Relaxed surfaces of Mg16ReSb7N24 (Pm)

Miller indices refer to the conventional cell with roughly a = 7.9 Å, b = 10.2 Å, c = 7.9 Å, beta = 95.6°. A slab's termination, or an adsorbate's site, needn't be the most stable one. Unless it was free, the lattice is the bulk crystal's, which may come from another functional.

A (101) slab (32 Mg, 48 N, 2 Re and 14 Sb atoms), relaxed in r2SCAN with the first 48 atoms held:
96
Lattice="10.2192 0 0 0 11.8389 0 0 0 23.2201" pbc="T T F"
Mg 1.721 6.862 9.938
Mg 8.498 6.862 9.938
Mg 1.719 0.98 9.951
Sb 5.11 1.018 9.981
Mg 8.5 0.98 9.951
Mg 3.363 3.899 9.962
Mg 6.856 3.899 9.962
Sb 0 3.952 9.995
Sb 5.11 6.932 9.984
Mg 3.379 9.798 9.958
Mg 6.841 9.798 9.958
Re 0 10.014 10.068
N 3.467 1.908 10.538
N 6.752 1.908 10.538
N 3.464 7.823 10.54
N 6.755 7.823 10.54
N 0 8.054 10.514
N 1.578 10.778 10.531
N 8.642 10.778 10.531
N 0 2.022 10.624
N 1.632 4.865 10.564
N 8.587 4.865 10.564
N 5.11 4.994 10.62
N 5.11 10.916 10.615
Mg 3.359 1.989 12.625
Mg 6.86 1.989 12.625
Sb 0 7.843 12.596
Mg 3.37 7.903 12.621
Mg 6.849 7.903 12.621
Sb 0 1.924 12.706
Sb 5.11 4.873 12.662
Mg 1.702 4.953 12.661
Mg 8.517 4.953 12.661
Sb 5.11 10.798 12.656
Mg 1.726 10.862 12.667
Mg 8.493 10.862 12.667
N 1.656 0.985 13.194
N 8.563 0.985 13.194
N 3.46 3.988 13.223
N 6.759 3.988 13.223
N 1.64 6.954 13.205
N 8.579 6.954 13.205
N 3.465 9.896 13.198
N 6.754 9.896 13.198
N 5.11 0.899 13.283
N 5.11 6.816 13.282
N 0 9.775 13.287
N 0 3.877 13.456
Sb 0 1.941 6.986
Sb 5.11 4.901 6.983
Sb 0 7.85 7.03
Sb 5.11 10.821 7.005
Mg 3.368 2.005 7.665
Mg 6.852 2.005 7.665
Mg 1.745 4.929 7.655
Mg 8.475 4.929 7.655
Mg 3.373 7.913 7.664
Mg 6.846 7.913 7.664
Mg 1.771 10.909 7.651
Mg 8.448 10.909 7.651
N 3.505 4.001 7.846
N 6.714 4.001 7.846
N 1.586 6.949 7.824
N 8.633 6.949 7.824
N 5.11 0.891 7.931
N 1.602 1.039 7.859
N 8.617 1.039 7.859
N 0 3.846 7.944
N 5.11 6.823 7.936
N 3.486 9.914 7.868
N 6.733 9.914 7.868
N 0 9.918 8.229
Mg 1.696 0.977 15.397
Sb 5.11 0.959 15.365
Mg 8.523 0.977 15.397
Re 0 3.915 15.385
Mg 3.391 3.929 15.403
Mg 6.828 3.929 15.403
Mg 1.673 6.858 15.411
Sb 5.11 6.87 15.361
Mg 8.546 6.858 15.411
Sb 0 9.814 15.408
Mg 3.396 9.832 15.383
Mg 6.823 9.832 15.383
N 3.432 7.817 15.641
N 6.787 7.817 15.641
N 3.449 1.929 15.666
N 6.77 1.929 15.666
N 1.505 4.796 15.749
N 8.714 4.796 15.749
N 5.11 4.956 15.742
N 1.645 10.817 15.651
N 8.575 10.817 15.651
N 5.11 10.873 15.694
N 0 2.176 15.782
N 0 7.911 15.779

A (101) slab (32 Mg, 48 N, 2 Re and 14 Sb atoms), relaxed in r2SCAN with the first 36 atoms held:
96
Lattice="10.2192 0 0 0 11.8389 0 0 0 25.0238" pbc="T T F"
Sb 0 7.843 11.737
Sb 0 1.924 11.847
Mg 3.359 1.989 11.766
Mg 6.86 1.989 11.766
Sb 5.11 4.873 11.802
Mg 1.702 4.953 11.802
Mg 8.517 4.953 11.802
Mg 3.37 7.903 11.761
Mg 6.849 7.903 11.761
Sb 5.11 10.798 11.796
Mg 1.726 10.862 11.807
Mg 8.493 10.862 11.807
N 1.656 0.985 12.335
N 8.563 0.985 12.335
N 1.64 6.954 12.346
N 8.579 6.954 12.346
N 3.465 9.896 12.338
N 6.754 9.896 12.338
N 5.11 0.899 12.424
N 3.46 3.988 12.364
N 6.759 3.988 12.364
N 5.11 6.816 12.423
N 0 9.775 12.428
N 0 3.877 12.596
Mg 1.721 0.985 14.415
Mg 8.498 0.985 14.415
Mg 3.379 3.921 14.435
Mg 6.841 3.921 14.435
Mg 1.719 6.942 14.428
Mg 8.5 6.942 14.428
Mg 3.363 9.862 14.439
Mg 6.856 9.862 14.439
Sb 5.11 1.055 14.461
Re 0 4.137 14.545
Sb 5.11 6.98 14.457
Sb 0 9.914 14.471
N 0 9.79 7.424
Sb 5.11 1.006 8.788
Sb 0 3.944 8.806
Sb 5.11 6.901 8.793
Re 0 9.872 9.1
Mg 1.781 6.83 9.393
Mg 8.438 6.83 9.393
Mg 1.743 0.971 9.489
Mg 8.477 0.971 9.489
Mg 3.354 3.9 9.494
Mg 6.865 3.9 9.494
Mg 3.389 9.811 9.454
Mg 6.83 9.811 9.454
N 3.496 7.825 9.64
N 6.723 7.825 9.64
N 3.499 1.894 9.655
N 6.72 1.894 9.655
N 1.581 4.861 9.684
N 8.638 4.861 9.684
N 0 8.004 9.677
N 1.545 10.754 9.652
N 8.675 10.754 9.652
N 5.11 10.919 9.741
N 0 2.04 9.806
N 5.11 4.994 9.758
N 0 2.228 14.802
N 1.539 4.988 14.771
N 8.68 4.988 14.771
N 3.433 1.948 14.876
N 6.786 1.948 14.876
N 5.11 5.027 14.901
N 3.435 7.883 14.897
N 6.784 7.883 14.897
N 5.11 10.933 14.944
N 1.618 10.833 14.978
N 8.601 10.833 14.978
N 0 7.993 15.07
N 0 4.016 16.889
Sb 0 2.04 16.981
Sb 5.11 4.969 16.994
Mg 1.973 11.12 16.99
Mg 8.246 11.12 16.99
Mg 3.411 2.039 17.061
Mg 6.808 2.039 17.061
Sb 0 7.586 17.095
Mg 3.423 7.943 17.069
Mg 6.796 7.943 17.069
Sb 5.11 10.847 17.059
N 5.11 0.953 17.289
N 3.453 4.017 17.26
N 6.767 4.017 17.26
Mg 1.741 4.936 17.252
Mg 8.478 4.936 17.252
N 5.11 6.887 17.305
N 1.632 1.15 17.41
N 8.587 1.15 17.41
N 3.447 9.913 17.423
N 6.773 9.913 17.423
N 1.71 6.943 17.55
N 8.509 6.943 17.55

A (10-1) slab (32 Mg, 48 N, 2 Re and 14 Sb atoms), relaxed in r2SCAN with the first 36 atoms held:
96
Lattice="10.2192 0 0 0 10.6727 0 0 0 26.2459" pbc="T T F"
N 5.11 4.628 11.922
N 5.11 9.966 11.92
Mg 1.721 2.637 11.992
Mg 8.498 2.637 11.992
N 1.656 4.717 12.008
N 8.563 4.717 12.008
Mg 1.719 7.96 12.03
Mg 8.5 7.96 12.03
Sb 5.11 2.59 12.062
Sb 5.11 7.93 12.067
N 1.64 10.042 12.058
N 8.579 10.042 12.058
N 3.464 2.028 12.949
N 6.755 2.028 12.949
Sb 0 5.197 12.952
Mg 3.359 5.278 13.018
Mg 6.86 5.278 13.018
N 3.467 7.365 12.953
N 6.752 7.365 12.953
Sb 0 10.644 12.952
Mg 3.37 10.619 13.011
Mg 6.849 10.619 13.011
N 0 7.279 13.067
N 0 2.051 13.179
Mg 3.379 2.593 14.928
Mg 6.841 2.593 14.928
N 0 4.432 14.899
Mg 3.363 7.925 14.949
Mg 6.856 7.925 14.949
N 0 9.937 14.878
N 3.46 4.664 15.012
N 6.759 4.664 15.012
Sb 0 7.892 15.001
N 3.465 10.026 15
N 6.754 10.026 15
Re 0 2.482 15.143
N 0 7.549 7.524
N 0 4.632 9.107
N 3.443 4.665 9.141
N 6.776 4.665 9.141
N 3.442 9.991 9.132
N 6.777 9.991 9.132
Mg 3.359 2.678 9.237
Mg 6.86 2.678 9.237
Re 0 8.029 9.162
Mg 3.321 8.002 9.2
Mg 6.898 8.002 9.2
N 0 9.829 9.181
Sb 0 2.755 9.314
Sb 5.11 5.218 9.931
Mg 1.724 5.355 9.94
Mg 8.495 5.355 9.94
Sb 5.11 10.527 9.919
N 1.636 1.958 10.016
N 8.583 1.958 10.016
N 1.571 7.415 10.025
N 8.648 7.415 10.025
Mg 1.721 10.566 10.007
Mg 8.498 10.566 10.007
N 5.11 1.924 10.112
N 5.11 7.276 10.102
N 1.537 1.928 15.843
N 8.682 1.928 15.843
Sb 5.11 5.223 15.901
N 1.623 7.337 15.934
N 8.596 7.337 15.934
Sb 5.11 10.571 15.902
N 5.11 1.932 16.011
N 5.11 7.255 16.023
Mg 1.699 10.481 16.023
Mg 8.52 10.481 16.023
Mg 1.698 5.232 16.06
Mg 8.521 5.232 16.06
Mg 1.888 8.04 17.848
Mg 8.331 8.04 17.848
Mg 1.82 2.495 17.905
Mg 8.4 2.495 17.905
N 5.11 4.569 17.868
N 5.11 9.867 17.856
Sb 5.11 2.506 18.024
N 1.59 4.558 17.989
N 8.629 4.558 17.989
Sb 5.11 7.81 18.027
N 1.557 10.034 18.029
N 8.663 10.034 18.029
N 0 2.11 18.693
Mg 3.296 5.273 18.723
Mg 6.923 5.273 18.723
Mg 3.347 10.61 18.747
Mg 6.872 10.61 18.747
N 3.474 1.91 18.824
N 6.745 1.91 18.824
N 3.437 7.27 18.827
N 6.782 7.27 18.827
Sb 0 0.07 19.189
Sb 0 4.244 19.213

A (100) slab (32 Mg, 48 N, 2 Re and 14 Sb atoms), relaxed in r2SCAN with the first 51 atoms held:
96
Lattice="7.9378 0 0 0 10.2192 0 0 0 31.0639" pbc="T T F"
Sb 6.565 0 11.504
Mg 6.462 3.359 11.488
Mg 6.462 6.86 11.488
N 2.947 1.632 11.896
N 2.947 8.587 11.896
N 2.889 5.11 12.023
Mg 1.048 1.721 12.774
Mg 1.048 8.498 12.774
Sb 1.027 5.11 12.855
N 5.384 3.46 13.274
N 5.384 6.759 13.274
N 5.622 0 13.372
Mg 4.292 1.702 13.507
Sb 4.351 5.11 13.453
Mg 4.292 8.517 13.507
N 0.741 3.464 13.865
N 0.741 6.755 13.865
N 0.553 0 14.002
Mg 6.826 3.379 14.762
Mg 6.826 6.841 14.762
Re 6.74 0 14.989
N 3.33 5.11 15.219
N 3.176 1.64 15.255
N 3.176 8.579 15.255
Sb 2.108 0 15.402
Mg 2.081 3.37 15.459
Mg 2.081 6.849 15.459
N 6.486 1.578 15.845
N 6.486 8.642 15.845
N 6.44 5.11 16.001
Mg 4.584 1.719 16.788
Sb 4.576 5.11 16.835
Mg 4.584 8.5 16.788
N 1.143 0 17.211
N 0.993 3.465 17.227
N 0.993 6.754 17.227
Sb 7.899 5.11 17.432
Mg 7.859 1.726 17.483
Mg 7.859 8.493 17.483
N 4.292 3.467 17.847
N 4.292 6.752 17.847
N 4.265 0 17.987
Sb 2.414 0 18.818
Mg 2.431 3.363 18.759
Mg 2.431 6.856 18.759
N 6.761 1.656 19.192
N 6.885 5.11 19.201
N 6.761 8.563 19.192
Mg 5.635 3.359 19.447
Mg 5.635 6.86 19.447
Sb 5.738 0 19.462
Sb 2.781 0 7.305
N 4.008 5.11 7.385
N 3.848 1.61 7.489
N 3.848 8.609 7.489
Mg 3.043 3.411 7.669
Mg 3.043 6.808 7.669
N 7.239 5.11 8.034
Sb 5.4 5.11 8.749
Mg 5.183 1.755 8.908
Mg 5.183 8.464 8.908
N 1.864 0 9.312
N 1.8 3.5 9.317
N 1.8 6.719 9.317
Sb 0.673 5.11 9.415
Mg 0.963 1.772 9.739
Mg 0.963 8.448 9.739
N 5.14 3.48 9.915
N 5.14 6.739 9.915
N 5.12 0 10.071
Sb 3.205 0 10.833
Mg 3.285 3.426 10.796
Mg 3.285 6.793 10.796
N 7.574 1.641 11.259
N 7.707 5.11 11.289
N 7.574 8.578 11.259
N 2.108 1.631 19.858
N 2.073 5.11 19.943
N 2.108 8.588 19.858
Mg 0.228 1.721 20.777
Sb 0.235 5.11 20.844
Mg 0.228 8.498 20.777
N 4.563 0 21.089
N 4.552 3.518 21.219
N 4.552 6.701 21.219
Mg 3.559 1.786 21.323
Mg 3.559 8.433 21.323
Sb 3.388 5.11 21.614
N 7.463 0 21.776
N 7.844 3.445 21.766
N 7.844 6.774 21.766
Re 5.855 0 22.62
Mg 6.062 3.138 22.554
Mg 6.062 7.081 22.554
N 5.433 1.479 23.476
N 5.433 8.74 23.476
